Relaxed point defects in Na2YIO6 (P21/c)

Each is one defect in a periodic cell, named by the atoms that it adds and removes. Nearby atoms may have rearranged, and its site needn't be the most stable one. Unless it was free, the lattice is the bulk crystal's, which may come from another functional.

One interstitial Y atom (I8Na16O48Y9, charge +3), loosely relaxed in r2SCAN:
81
Lattice="-11.138 0 -0.0056 -5.55 5.6786 7.9522 5.55 5.6786 -7.9522" pbc="T T T"
Y -3.003 5.435 -5.94
Na 2.698 5.456 -5.942
O -0.657 5.899 -5.854
O -6.073 5.906 -5.789
O 0.864 4.155 -4.459
O -4.527 4.263 -4.478
O -4.069 6.772 -4.376
O 1.433 6.736 -4.316
I -5.626 5.737 -3.983
I -0.093 5.722 -4.007
Y -8.349 2.856 -3.896
O -1.706 4.712 -3.872
O -7.099 4.651 -3.665
O -6.596 7.261 -3.569
O -1.079 7.253 -3.628
O -5.094 5.538 -2.215
O 0.33 5.468 -2.219
Na -0.098 8.747 -2.056
Na -8.456 5.913 -2.026
Na -2.797 5.969 -2.019
Na -5.642 8.777 -1.966
Na -5.698 3.124 -1.948
Na -0.083 3.081 -1.936
O -3.424 2.616 -1.751
O -8.943 2.657 -1.773
O -3.291 8.442 -1.835
O -8.857 8.527 -1.782
O -1.897 4.421 -0.478
O -6.9 1.845 -0.364
O -7.449 4.433 -0.422
O -1.339 1.87 -0.346
O -1.268 7.591 -0.342
O -1.923 10.15 -0.309
O -6.887 7.601 -0.216
Y -0.158 0.078 -0.052
Y -5.511 0.172 -0.142
O -7.435 10.189 -0.105
I -8.413 2.884 0
I -2.856 2.895 0.017
Y -5.64 5.695 -0.037
Y -0.118 5.697 0.006
I -8.457 8.573 0.019
I -2.835 8.553 -0.034
O -9.942 3.897 0.327
O -4.383 3.921 0.343
O -3.77 6.942 0.252
O -9.448 7.041 0.314
O -4.414 9.541 0.3
O -9.91 9.719 0.423
O -9.364 1.28 0.461
O -3.797 1.354 0.511
Na -6.097 9.364 1.735
O -7.899 3.021 1.787
O -2.314 3.122 1.793
O -2.474 8.634 1.819
Na -8.422 5.539 1.947
O -8.129 8.736 1.889
Na -11.16 2.688 1.953
Na -5.572 2.694 1.991
Na -2.868 5.45 1.996
Na -11.184 8.327 1.977
Na -4.714 7.783 2.051
O -11.72 5.888 2.157
O -5.999 5.91 2.182
O -10.228 4.152 3.524
O -4.638 4.124 3.616
O -9.659 6.714 3.58
O -3.995 6.674 3.759
Y -2.81 2.893 3.947
I -11.185 5.7 3.939
Y -8.408 2.963 3.968
I -5.579 5.687 4.006
Y -8.413 8.418 4.1
O -12.698 4.681 4.34
O -7.132 4.704 4.287
O -12.113 7.275 4.373
O -6.533 7.264 4.382
O -10.641 5.512 5.725
O -5.14 5.488 5.806
Na -8.329 5.86 5.938
Na -13.948 5.877 5.965

One interstitial Y atom (I8Na16O48Y9, charge +2, atomic moments summing to 0.9 μB), loosely relaxed in r2SCAN:
81
Lattice="-11.138 0 -0.0056 -5.55 5.6786 7.9522 5.55 5.6786 -7.9522" pbc="T T T"
O -0.739 5.941 -5.988
Y -2.947 5.438 -5.924
Na 2.656 5.438 -5.919
O -6.136 5.924 -5.778
O -4.575 4.25 -4.5
O 0.95 4.046 -4.449
O -4.089 6.776 -4.405
O 1.525 6.77 -4.293
I -5.632 5.736 -3.986
I -0.065 5.744 -3.975
Y -2.864 2.756 -3.855
Y -8.364 2.865 -3.898
O -1.833 4.705 -3.892
O -7.101 4.655 -3.633
O -1.088 7.328 -3.587
O -6.578 7.269 -3.541
O -5.069 5.527 -2.223
O 0.363 5.478 -2.145
Na -5.695 3.137 -1.991
Na -0.083 3.093 -1.958
Na -8.451 5.929 -2.041
Na -2.768 5.975 -2.042
Na -0.08 8.743 -2.036
Na -5.658 8.799 -1.96
O -8.96 2.671 -1.77
O -3.327 8.443 -1.828
O -8.866 8.507 -1.784
O -3.435 2.596 -1.746
O -1.897 4.41 -0.5
O -6.897 1.879 -0.417
O -1.34 1.86 -0.355
O -7.472 4.454 -0.409
O -1.29 7.563 -0.364
O -1.903 10.131 -0.332
O -6.892 7.577 -0.232
O -7.436 10.165 -0.153
Y -5.528 0.191 -0.139
Y -0.15 0.071 -0.029
I -8.414 2.886 -0.003
I -2.854 2.892 0.016
Y -5.638 5.692 -0.048
Y -0.111 5.688 0.014
I -2.837 8.548 -0.036
I -8.453 8.564 0.015
O -4.379 3.92 0.35
O -3.786 6.947 0.268
O -9.453 7.042 0.335
O -4.398 9.557 0.32
O -9.95 3.879 0.354
O -9.909 9.71 0.417
O -9.35 1.27 0.451
O -3.792 1.356 0.526
O -7.893 3.013 1.782
O -2.296 3.141 1.786
O -2.434 8.619 1.804
Na -6.071 9.407 1.787
O -8.104 8.733 1.874
Na -11.147 2.68 1.976
Na -5.576 2.655 2.014
Na -8.404 5.535 1.964
Na -2.874 5.457 1.989
Na -11.167 8.309 1.982
Na -4.726 7.783 2.072
O -11.737 5.881 2.163
O -5.984 5.894 2.173
O -10.215 4.162 3.517
O -4.659 4.108 3.638
O -9.672 6.732 3.556
O -3.98 6.638 3.763
Y -2.801 2.892 3.947
I -11.181 5.702 3.94
Y -8.396 2.953 3.976
I -5.584 5.685 4.005
O -7.162 4.738 4.269
O -12.683 4.673 4.357
O -12.118 7.266 4.377
O -6.52 7.278 4.357
O -10.62 5.517 5.719
O -5.166 5.496 5.812
Na -13.961 5.879 5.952
Na -8.321 5.863 5.951

O in place of one Na atom (I8Na15O49Y8, charge +1), loosely relaxed in r2SCAN:
80
Lattice="-11.138 0 -0.0056 -5.55 5.6786 7.9522 5.55 5.6786 -7.9522" pbc="T T T"
Na 2.791 5.432 -6.029
Na -2.998 5.515 -6.003
O -0.722 5.717 -5.814
O -5.997 5.813 -5.808
O 1.382 6.839 -4.688
O -4.473 4.165 -4.386
O 1.074 4.256 -4.409
O -4.019 6.721 -4.318
I 0.004 5.745 -4.141
I -5.534 5.672 -3.992
Y 2.819 8.439 -4.046
Y -8.33 2.876 -3.94
Y -2.752 2.852 -3.928
O -7 4.584 -3.714
O -6.499 7.242 -3.661
O -0.985 7.219 -3.608
O -1.246 4.638 -3.316
O -5.055 5.521 -2.193
O 0.872 5.932 -2.133
O -8.969 6.55 -2.104
Na -5.624 3.03 -1.965
Na -5.617 8.676 -1.973
Na -0.23 8.786 -1.992
Na -0.044 2.949 -1.934
Na -2.745 5.894 -1.923
O -8.875 2.645 -1.806
O -3.27 2.751 -1.808
O -9.109 8.018 -1.827
O -3.268 8.347 -1.805
O -7.459 9.933 -0.602
O -6.899 1.682 -0.355
O -1.309 1.736 -0.386
O -7.292 4.262 -0.371
O -1.719 4.351 -0.355
O -1.282 7.422 -0.35
O -1.79 10.019 -0.382
O -6.865 7.464 -0.292
Y -5.623 5.641 -0.055
I -8.365 2.802 -0.012
I -2.778 2.829 -0.011
I -2.797 8.483 0.005
Y -5.587 11.316 -0.03
Y -11.116 5.674 0.11
I -8.332 8.474 0.158
O -3.82 1.299 0.319
O -9.857 3.891 0.315
O -9.857 9.519 0.324
O -4.31 9.544 0.342
O -9.408 1.3 0.382
O -4.251 3.913 0.359
O -3.803 6.953 0.37
O -9.33 7.009 0.667
O -7.891 2.939 1.799
O -2.255 2.928 1.781
O -2.311 8.638 1.804
Na -5.542 2.734 1.926
O -7.733 8.824 1.854
Na -11.044 2.586 1.978
Na -2.859 5.475 1.998
Na -5.407 8.227 2.006
Na -8.361 5.398 2.088
Na -11.117 8.355 2.054
O -6.035 5.802 2.165
O -11.634 5.893 2.204
O -10.101 4.18 3.526
O -4.496 4.146 3.588
O -4.052 6.765 3.628
O -9.615 6.759 3.708
Y -8.366 2.838 3.969
I -11.126 5.676 3.994
I -5.528 5.664 3.963
O -12.623 4.58 4.283
O -7.03 4.594 4.314
O -12.138 7.187 4.427
O -6.547 7.192 4.363
O -10.634 5.442 5.782
O -5.037 5.491 5.767
Na -13.856 5.929 5.886
Na -8.303 5.865 5.949
Y -5.565 5.667 7.928

O in place of one Na atom (I8Na15O49Y8, charge -1), loosely relaxed in r2SCAN:
80
Lattice="-11.138 0 -0.0056 -5.55 5.6786 7.9522 5.55 5.6786 -7.9522" pbc="T T T"
Na -2.868 5.479 -5.989
Na 2.756 5.457 -6.005
O -5.993 5.783 -5.838
O -0.616 5.77 -5.821
O 1.377 6.743 -4.572
O 0.958 4.13 -4.406
O -4.618 4.072 -4.321
O -3.937 6.602 -4.345
I -5.538 5.683 -4.019
I -0.047 5.67 -4.032
Y -2.817 8.469 -4.001
Y -2.799 2.838 -3.937
Y -8.367 2.925 -3.944
Y -8.346 8.344 -3.942
O -6.33 7.348 -3.815
O -7.093 4.709 -3.718
O -1.551 4.614 -3.649
O -1.026 7.22 -3.635
O 0.381 5.515 -2.233
O -5.086 5.566 -2.201
O -8.488 7.071 -2.183
Na -5.623 3.052 -1.994
Na -0.069 3.084 -1.992
Na -2.706 5.862 -1.979
Na -5.621 8.707 -1.991
Na -0.212 8.753 -2.043
O -8.876 2.647 -1.8
O -3.281 2.721 -1.792
O -3.263 8.338 -1.807
O -9.091 8.298 -1.662
O -6.859 1.744 -0.383
O -1.282 1.772 -0.371
O -7.31 4.308 -0.381
O -1.735 4.369 -0.358
O -1.778 10.034 -0.408
O -7.427 10.086 -0.447
O -1.255 7.457 -0.332
O -6.763 7.604 -0.194
Y -11.002 5.718 -0.078
Y -5.642 5.683 -0.063
I -8.347 2.82 -0.01
I -2.775 2.85 0.005
I -2.781 8.497 0.001
Y -5.579 11.346 0.002
I -8.315 8.554 0.177
O -3.79 1.303 0.34
O -4.278 3.92 0.343
O -4.284 9.567 0.325
O -9.357 1.3 0.394
O -9.84 3.889 0.354
O -3.782 6.966 0.384
O -9.842 9.593 0.453
O -9.29 7.038 0.662
O -2.295 2.941 1.804
O -7.845 2.957 1.793
O -2.299 8.676 1.803
O -7.748 8.83 1.897
Na -11.11 2.644 1.977
Na -5.495 2.638 1.992
Na -2.819 5.419 2.008
Na -11.119 8.289 2.017
Na -5.455 8.262 1.982
Na -8.387 5.392 2.084
O -11.604 5.828 2.151
O -6.047 5.818 2.167
O -10.099 4.149 3.558
O -4.519 4.132 3.584
O -4.05 6.75 3.635
O -9.632 6.729 3.679
I -11.144 5.656 3.961
I -5.536 5.654 3.965
O -12.634 4.57 4.292
O -7.045 4.584 4.308
O -12.164 7.188 4.356
O -6.564 7.171 4.384
O -10.658 5.48 5.767
O -5.036 5.478 5.768
Na -13.841 5.92 5.874
Na -8.309 5.872 5.947
Y -5.538 5.683 7.927

O in place of one Y atom (I8Na16O49Y7, charge +1, atomic moments summing to 1.7 μB), loosely relaxed in r2SCAN:
80
Lattice="-11.138 0 -0.0056 -5.55 5.6786 7.9522 5.55 5.6786 -7.9522" pbc="T T T"
Na 2.884 5.417 -6.134
Na -3.034 5.338 -6.006
O -0.542 5.826 -5.786
O -6.079 5.803 -5.674
O 1.494 6.715 -4.371
O -4.566 4.111 -4.313
O 0.961 4.13 -4.339
O -4.069 6.71 -4.268
Y 2.762 2.849 -3.986
I -0.024 5.68 -3.988
I -5.569 5.654 -3.913
Y -2.798 8.497 -3.919
Y 2.704 8.521 -3.931
O -1.524 4.611 -3.613
O -0.997 7.225 -3.609
O -7.049 4.566 -3.52
O -6.604 7.187 -3.541
Na -0.034 3.163 -2.174
O 0.473 5.522 -2.18
Na -5.634 3.008 -2.067
O -5.032 5.485 -2.135
Na -8.342 5.936 -2.029
Na -2.701 5.921 -2.027
Na -5.654 8.776 -2.012
O -8.948 2.614 -1.776
O -3.144 2.587 -1.756
O -8.88 8.348 -1.818
O -3.367 8.271 -1.799
Na -0.056 9.104 -1.478
O -7.358 4.394 -0.461
O -6.95 1.746 -0.361
O -1.848 4.318 -0.359
O -6.845 7.478 -0.428
O -7.343 10.035 -0.42
O -1.904 10.011 -0.38
O -0.424 1.748 -0.337
O -1.323 7.427 -0.332
O -10.732 0.793 -0.143
I -8.356 2.925 -0.05
I -2.97 2.914 0.046
Y -11.108 5.75 -0.002
Y -5.609 5.774 -0.009
I -8.354 8.503 -0.005
I -2.842 8.493 -0.005
Y -5.608 11.289 0.014
O -3.639 1.222 0.329
O -4.509 3.788 0.348
O -9.873 3.9 0.342
O -4.396 9.497 0.336
O -9.276 6.903 0.364
O -3.787 6.92 0.408
O -9.804 9.524 0.373
O -9.47 1.221 0.516
O -2.251 2.899 1.74
O -7.933 2.932 1.754
O -7.777 8.623 1.792
O -2.371 8.639 1.814
Na -11.211 8.638 1.884
Na -5.471 8.327 2.002
Na -11.037 2.537 2.062
Na -5.664 2.563 2.12
Na -8.478 5.456 2.065
Na -2.737 5.62 2.093
O -6.181 5.929 2.135
O -11.577 5.837 2.17
O -4.503 4.218 3.297
O -4.137 6.831 3.504
O -10.116 4.143 3.606
O -9.623 6.74 3.695
I -5.559 5.678 3.875
Y -8.306 8.481 3.91
I -11.132 5.675 3.98
O -7.031 4.576 4.209
O -12.645 4.598 4.271
O -12.174 7.184 4.364
O -6.568 7.14 4.48
O -4.889 5.352 5.554
O -10.667 5.528 5.79
Na -13.861 5.845 6.008
Na -8.201 5.814 5.981

O in place of one Y atom (I8Na16O49Y7, charge -1), loosely relaxed in r2SCAN:
80
Lattice="-11.138 0 -0.0056 -5.55 5.6786 7.9522 5.55 5.6786 -7.9522" pbc="T T T"
O -4.803 5.141 -6.982
Na 2.988 5.544 -6.378
O -5.874 5.335 -6.075
Na -2.725 5.683 -6.096
O -0.462 5.89 -5.802
O -4.018 6.66 -4.469
O 0.944 4.161 -4.385
O 1.543 6.716 -4.283
O -4.559 4.043 -4.181
I -5.484 5.63 -3.987
I -0.013 5.708 -3.988
O -6.526 7.181 -4.009
Y -2.704 2.838 -3.919
O -7.053 4.659 -3.744
O -1.581 4.727 -3.713
O -0.975 7.276 -3.633
O 0.437 5.559 -2.189
O -5.111 5.709 -2.2
Na -8.412 5.73 -2.067
Na -5.569 8.723 -2.135
Na -5.601 2.995 -1.999
Na -2.701 5.921 -1.972
O -8.761 2.847 -1.857
O -3.343 8.26 -1.866
O -3.281 2.674 -1.787
O -8.939 8.513 -1.74
Na -0.144 9.151 -1.604
Na 0.233 2.04 -1.535
O -7.291 4.446 -0.461
O -6.835 7.587 -0.456
O -6.814 1.83 -0.367
O -1.854 4.425 -0.353
O -1.334 7.447 -0.363
O -1.956 10.032 -0.425
O -7.595 10.204 -0.222
O -1.404 1.76 -0.136
I -2.856 8.504 -0.051
Y -5.562 0.012 -0.014
I -8.301 2.935 -0.024
I -2.833 2.87 0.028
Y -5.586 5.722 0.025
Y -0.054 5.67 -0.046
I -8.348 8.522 0.028
O -9.356 1.497 0.299
O -4.36 3.932 0.271
O -4.446 9.482 0.262
O -3.911 1.379 0.442
O -9.757 4.065 0.353
O -3.808 6.945 0.357
O -9.336 6.994 0.36
O -10.22 9.347 0.57
Na -11.127 2.455 1.72
O -7.766 3.089 1.776
O -2.408 3.107 1.844
O -7.841 8.634 1.808
O -2.401 8.659 1.772
Na -5.484 2.603 1.931
Na -2.822 5.502 1.945
Na -8.472 5.467 2.024
Na -5.485 8.328 2.016
O -11.642 5.802 2.179
O -6.15 5.917 2.151
Na -11.245 8.206 2.214
O -4.571 4.18 3.414
O -4.079 6.781 3.486
O -10.132 4.133 3.594
O -9.648 6.761 3.61
I -5.551 5.693 3.927
Y -2.846 8.547 3.93
Y -8.297 2.869 3.955
Y -2.846 2.88 3.969
I -11.131 5.672 3.981
O -7.072 4.657 4.295
O -12.161 7.209 4.331
O -12.621 4.6 4.4
O -6.526 7.236 4.39
O -4.981 5.548 5.654
O -10.612 5.551 5.776
Na -13.927 5.942 6.075
Na -8.058 5.962 6.088

O in place of one Y atom (I8Na16O49Y7, charge -5), loosely relaxed in r2SCAN:
80
Lattice="-11.138 0 -0.0056 -5.55 5.6786 7.9522 5.55 5.6786 -7.9522" pbc="T T T"
Y -0.042 5.677 -7.905
Na 3.348 5.675 -6.707
Na -3.445 5.3 -6.114
O -0.608 5.889 -5.755
O -5.968 5.771 -5.613
O 0.942 4.187 -4.463
O 1.464 6.775 -4.344
O -4.528 4.127 -4.216
O -4.04 6.744 -4.195
Y 2.71 2.914 -4.012
I -0.03 5.699 -3.983
Y -2.723 2.848 -3.942
I -5.572 5.693 -3.865
O -1.534 4.651 -3.613
O -7.039 4.573 -3.477
O -6.633 7.216 -3.456
O -1.015 7.209 -3.52
O 0.528 5.518 -2.215
O -5.039 5.535 -2.087
Na -2.741 5.93 -2.053
Na -5.662 3.067 -2.039
Na -8.331 5.888 -1.99
Na -5.625 8.779 -2.011
O -8.815 2.749 -1.944
O -3.379 2.72 -1.809
O -3.394 8.206 -1.825
O -8.857 8.393 -1.768
Na 0.25 1.955 -1.577
Na 0.042 9.562 -1.223
O -6.641 1.76 -0.465
O -2.031 10.046 -0.544
O -7.338 4.434 -0.444
O -6.758 7.498 -0.422
O -1.457 1.807 -0.256
O -1.923 4.506 -0.344
O -1.29 7.508 -0.342
O -7.395 10.018 -0.29
Y -0.002 5.667 -0.068
I -2.858 8.501 -0.055
O -10.819 0.256 -0.045
I -8.298 2.875 0.002
I -2.871 2.904 0.014
Y -5.598 5.691 0.031
I -8.32 8.409 0.049
O -9.573 0.977 0.247
O -9.153 6.74 0.275
O -4.444 9.452 0.274
O -4.388 3.913 0.37
O -9.961 3.963 0.389
O -3.769 6.927 0.42
O -3.892 1.361 0.468
O -9.831 9.244 0.567
Na -11.125 2.221 1.542
O -2.342 8.767 1.74
O -2.336 3.063 1.844
O -7.735 8.492 1.846
Na -5.504 2.553 1.941
Na -2.77 5.456 1.946
O -7.686 3.187 1.969
Na -8.492 5.389 2.008
Na -5.473 8.301 1.978
O -6.217 5.914 2.131
Na -11.21 8.429 2.115
O -11.609 5.894 2.163
O -4.535 4.189 3.267
O -4.101 6.848 3.315
O -10.165 4.142 3.59
O -9.59 6.727 3.642
I -5.508 5.69 3.842
Y -8.276 2.87 3.98
Y -2.834 2.87 4.003
I -11.129 5.697 3.968
O -12.671 4.685 4.338
O -12.103 7.262 4.306
O -6.997 4.666 4.364
O -6.508 7.217 4.395
O -4.766 5.549 5.473
O -10.621 5.518 5.767
Na -8.155 5.994 5.982
Na -13.852 5.935 6.217

O in place of one Y atom (I8Na16O49Y7, charge +2, atomic moments summing to 0.8 μB), loosely relaxed in r2SCAN:
80
Lattice="-11.138 0 -0.0056 -5.55 5.6786 7.9522 5.55 5.6786 -7.9522" pbc="T T T"
Na 2.889 5.43 -6.131
Na -3.004 5.368 -5.978
O -0.54 5.835 -5.781
O -6.063 5.799 -5.68
O 1.498 6.728 -4.37
O -4.559 4.109 -4.309
O 0.966 4.142 -4.34
O -4.062 6.707 -4.267
Y 2.76 2.865 -3.987
I -0.018 5.692 -3.984
I -5.558 5.647 -3.911
Y -8.391 8.499 -3.936
Y -2.805 8.494 -3.93
O -1.518 4.616 -3.615
O -6.59 7.182 -3.551
O -0.996 7.239 -3.608
O -7.042 4.568 -3.524
Na -0.025 3.197 -2.151
O 0.473 5.54 -2.176
Na -5.633 2.995 -2.088
O -5.023 5.485 -2.134
Na -8.346 5.925 -2.044
Na -2.696 5.916 -2.031
Na -5.646 8.786 -2.015
O -8.934 2.638 -1.795
O -8.864 8.345 -1.816
O -3.364 8.274 -1.794
O -3.178 2.611 -1.745
Na -0.066 8.996 -1.552
O -0.424 1.701 -0.379
O -6.938 1.766 -0.371
O -1.849 4.314 -0.356
O -7.385 4.417 -0.435
O -6.837 7.495 -0.417
O -7.359 10.046 -0.397
O -1.874 9.988 -0.408
O -1.341 7.403 -0.328
O -10.727 0.739 -0.184
I -8.358 2.924 -0.059
Y -11.112 5.73 0.001
Y -5.615 5.766 -0.029
I -8.354 8.503 -0.006
I -2.845 8.477 0
Y -5.605 11.308 0.022
I -2.977 2.921 0.058
O -3.634 1.224 0.327
O -9.901 3.855 0.337
O -4.37 9.517 0.326
O -9.439 1.138 0.396
O -4.503 3.806 0.406
O -9.283 6.911 0.36
O -3.806 6.927 0.428
O -9.837 9.508 0.352
O -7.956 2.905 1.75
O -2.246 2.897 1.746
O -7.805 8.63 1.797
O -2.359 8.652 1.803
Na -11.199 8.611 1.906
Na -5.484 8.371 1.986
Na -11.037 2.538 2.061
Na -8.518 5.451 2.065
Na -2.727 5.628 2.117
O -6.222 5.947 2.128
Na -5.67 2.574 2.151
O -11.56 5.841 2.169
O -4.514 4.245 3.397
O -4.174 6.843 3.501
O -10.111 4.148 3.614
O -9.619 6.745 3.715
I -5.603 5.715 3.848
Y -8.317 8.497 3.927
I -11.132 5.681 3.981
O -7.032 4.596 4.225
O -12.644 4.598 4.26
O -12.188 7.184 4.35
O -6.56 7.134 4.556
O -4.82 5.269 5.527
O -10.688 5.531 5.797
Na -8.245 5.832 5.988
Na -13.795 5.872 6.006

O in place of one Y atom (I8Na16O49Y7, charge -2, atomic moments summing to 0.9 μB), loosely relaxed in r2SCAN:
80
Lattice="-11.138 0 -0.0056 -5.55 5.6786 7.9522 5.55 5.6786 -7.9522" pbc="T T T"
O -5.523 5.615 -6.72
Na 2.617 5.424 -6.252
Na -3.118 5.41 -6.227
O -0.552 5.832 -5.825
O -6.38 5.888 -5.74
O -4.606 4.191 -4.443
O 0.993 4.177 -4.444
O 1.486 6.744 -4.417
O -4.151 6.76 -4.443
Y -2.746 2.856 -3.974
I -0.024 5.692 -4.028
I -5.533 5.686 -3.835
O -1.544 4.669 -3.672
O -1.012 7.238 -3.648
O -7.017 4.615 -3.525
O -6.573 7.183 -3.498
O 0.49 5.564 -2.24
O -4.906 5.505 -2.137
Na -5.631 3.005 -2.004
Na -8.35 5.879 -1.978
Na -2.609 5.923 -1.972
Na -5.652 8.81 -1.99
O -8.718 2.778 -1.856
O -3.327 2.757 -1.818
O -3.367 8.236 -1.841
O -8.803 8.33 -1.838
Na 0.258 2.103 -1.622
Na -0.019 9.195 -1.502
O -6.756 1.848 -0.356
O -7.3 4.426 -0.415
O -6.785 7.454 -0.408
O -1.291 7.452 -0.359
O -7.326 10.012 -0.401
O -1.923 10.02 -0.447
O -1.385 1.802 -0.276
O -1.843 4.447 -0.334
Y 0.008 5.66 -0.074
I -8.283 2.887 -0.02
I -2.815 2.872 -0.002
Y -5.551 5.695 0.04
I -8.324 8.451 -0.014
I -2.825 8.503 -0.044
O -9.281 1.396 0.275
O -9.806 3.945 0.298
O -9.252 6.848 0.311
O -9.805 9.427 0.337
O -4.388 9.506 0.309
O -3.886 1.362 0.374
O -4.324 3.916 0.368
O -3.767 6.954 0.417
Na -11.093 2.497 1.641
O -2.333 3.025 1.822
O -7.805 3.066 1.79
O -7.797 8.579 1.792
O -2.317 8.697 1.776
Na -11.117 8.338 1.886
Na -5.499 2.577 1.957
Na -8.433 5.458 2.009
Na -2.793 5.457 1.967
Na -5.496 8.311 1.996
O -11.625 5.86 2.138
O -6.122 5.876 2.155
O -4.54 4.183 3.444
O -10.126 4.161 3.53
O -4.082 6.801 3.502
O -9.635 6.781 3.585
I -11.124 5.698 3.94
I -5.545 5.688 3.928
Y -2.793 8.532 3.937
Y -8.322 2.865 3.97
Y -2.819 2.857 3.966
O -12.63 4.638 4.315
O -7.063 4.639 4.293
O -12.131 7.228 4.336
O -6.558 7.229 4.357
O -10.592 5.543 5.734
O -5.001 5.571 5.663
Na -8.039 5.973 6.097
Na -13.965 5.843 6.161
Y -11.139 5.675 7.914

O in place of one Y atom (I8Na16O49Y7, charge -4, atomic moments summing to 0.9 μB), loosely relaxed in r2SCAN:
80
Lattice="-11.138 0 -0.0056 -5.55 5.6786 7.9522 5.55 5.6786 -7.9522" pbc="T T T"
Na 3.066 5.554 -6.503
Na -3.121 5.259 -5.892
O -0.601 5.841 -5.785
O -6.122 5.778 -5.62
O 0.923 4.145 -4.428
O 1.462 6.727 -4.363
O -4.569 4.124 -4.277
O -4.095 6.746 -4.274
Y 2.726 2.884 -4.005
I -0.05 5.674 -3.998
Y 2.728 8.51 -3.967
Y -2.777 2.822 -3.941
I -5.605 5.679 -3.905
O -1.586 4.655 -3.66
O -1.027 7.208 -3.576
O -7.055 4.564 -3.454
O -6.64 7.194 -3.436
O 0.477 5.506 -2.217
Na -5.654 3.09 -2.094
O -5.022 5.531 -2.128
Na -8.358 5.925 -1.998
Na -2.726 5.928 -2.042
Na -5.656 8.774 -1.969
O -8.75 2.649 -1.916
O -3.398 2.718 -1.794
O -3.375 8.247 -1.823
O -8.882 8.36 -1.806
Na 0.191 2.184 -1.651
Na -0.007 9.322 -1.397
O -1.942 10.033 -0.458
O -6.563 1.944 -0.358
O -1.911 4.435 -0.359
O -7.382 4.514 -0.441
O -6.829 7.448 -0.385
O -7.313 9.97 -0.417
O -1.475 1.753 -0.298
O -1.307 7.464 -0.343
Y -5.628 0.014 0.004
I -8.228 2.896 -0.003
I -2.868 2.857 0.012
Y -0.017 5.618 -0.044
Y -5.574 5.694 0.007
I -8.353 8.46 0.012
I -2.842 8.508 -0.038
O -10.289 0.862 0.106
O -8.89 0.83 0.276
O -9.282 6.847 0.323
O -4.407 9.506 0.293
O -3.908 1.349 0.449
O -10.002 3.871 0.371
O -4.352 3.919 0.395
O -3.79 6.952 0.418
O -9.815 9.438 0.437
Na -11.192 2.253 1.624
O -2.343 3.016 1.826
O -7.799 8.573 1.82
O -2.348 8.715 1.77
O -7.698 3.171 1.913
Na -5.494 2.557 1.962
Na -8.459 5.433 1.996
Na -2.815 5.444 1.965
Na -5.506 8.295 1.988
Na -11.181 8.473 1.968
O -6.169 5.875 2.141
O -11.647 5.867 2.156
O -4.552 4.175 3.403
O -4.105 6.804 3.421
O -10.165 4.144 3.573
O -9.623 6.728 3.608
I -5.557 5.69 3.9
Y -8.326 2.856 3.959
I -11.144 5.687 3.953
O -12.674 4.65 4.318
O -7.066 4.653 4.336
O -12.126 7.234 4.316
O -6.565 7.233 4.351
O -4.965 5.589 5.604
O -10.636 5.525 5.756
Na -8.101 5.955 6.048
Na -13.932 5.861 6.07

O in place of one I atom (I7Na16O49Y8, charge +1), loosely relaxed in r2SCAN:
80
Lattice="-11.138 0 -0.0056 -5.55 5.6786 7.9522 5.55 5.6786 -7.9522" pbc="T T T"
Na 2.545 5.434 -6.002
Na -2.868 5.516 -5.939
O -0.511 5.836 -5.785
O -5.554 6.884 -4.904
O 1.022 4.163 -4.389
O -4.199 6.86 -4.422
O 1.477 6.742 -4.305
O -4.834 3.899 -4.229
I -0.023 5.67 -3.988
O -6.45 7.365 -3.864
O -1.529 4.598 -3.666
O -1.068 7.173 -3.584
O -5.552 4.904 -3.491
O -6.912 4.462 -3.326
O -4.933 4.97 -2.155
O 0.469 5.503 -2.193
Na -5.592 8.732 -2.083
Na -0.066 8.693 -2.059
Na -5.549 2.761 -1.951
Na -8.33 5.878 -1.979
Na -2.759 5.88 -2.039
Na -0.082 3.069 -1.949
O -3.188 2.546 -1.794
O -8.876 2.681 -1.807
O -8.87 8.364 -1.805
O -3.247 8.432 -1.805
O -6.868 1.781 -0.352
O -1.765 4.33 -0.428
O -7.39 4.401 -0.374
O -6.851 7.467 -0.395
O -7.389 10.065 -0.397
O -1.255 7.513 -0.331
O -1.78 10.11 -0.309
O -1.255 1.75 -0.185
I -8.365 2.849 -0.011
I -2.79 2.818 0.008
Y -5.603 5.654 -0.021
Y -0.015 5.701 -0.041
I -8.364 8.522 -0.005
I -2.782 8.542 0.003
Y -5.603 11.341 -0.01
O -9.864 3.921 0.305
O -4.29 3.899 0.276
O -3.777 6.984 0.331
O -9.362 1.308 0.389
O -3.826 1.316 0.424
O -9.362 6.987 0.379
O -9.878 9.584 0.386
O -4.294 9.585 0.358
O -7.85 3.009 1.779
O -2.362 3.053 1.805
O -7.866 8.671 1.799
O -2.298 8.687 1.817
Na -5.502 2.62 1.938
Na -11.212 3.07 1.875
Na -8.417 5.468 1.945
Na -11.12 8.211 1.917
Na -2.858 5.467 1.956
Na -5.516 8.31 1.972
O -11.64 5.754 2.148
O -6.073 5.858 2.147
O -4.578 4.14 3.54
O -10.108 4.174 3.609
O -4.046 6.722 3.596
O -9.662 6.76 3.573
Y -8.356 2.857 3.936
I -5.557 5.676 3.938
Y -13.905 2.845 3.962
I -11.14 5.68 3.96
Y -8.324 8.474 3.99
Y -2.783 8.484 3.986
O -12.628 4.619 4.339
O -7.058 4.642 4.321
O -12.174 7.182 4.32
O -6.525 7.217 4.375
O -5.017 5.503 5.745
O -10.644 5.591 5.768
Na -13.817 5.899 5.924
Na -8.319 5.815 5.961
Y -5.487 5.695 7.817
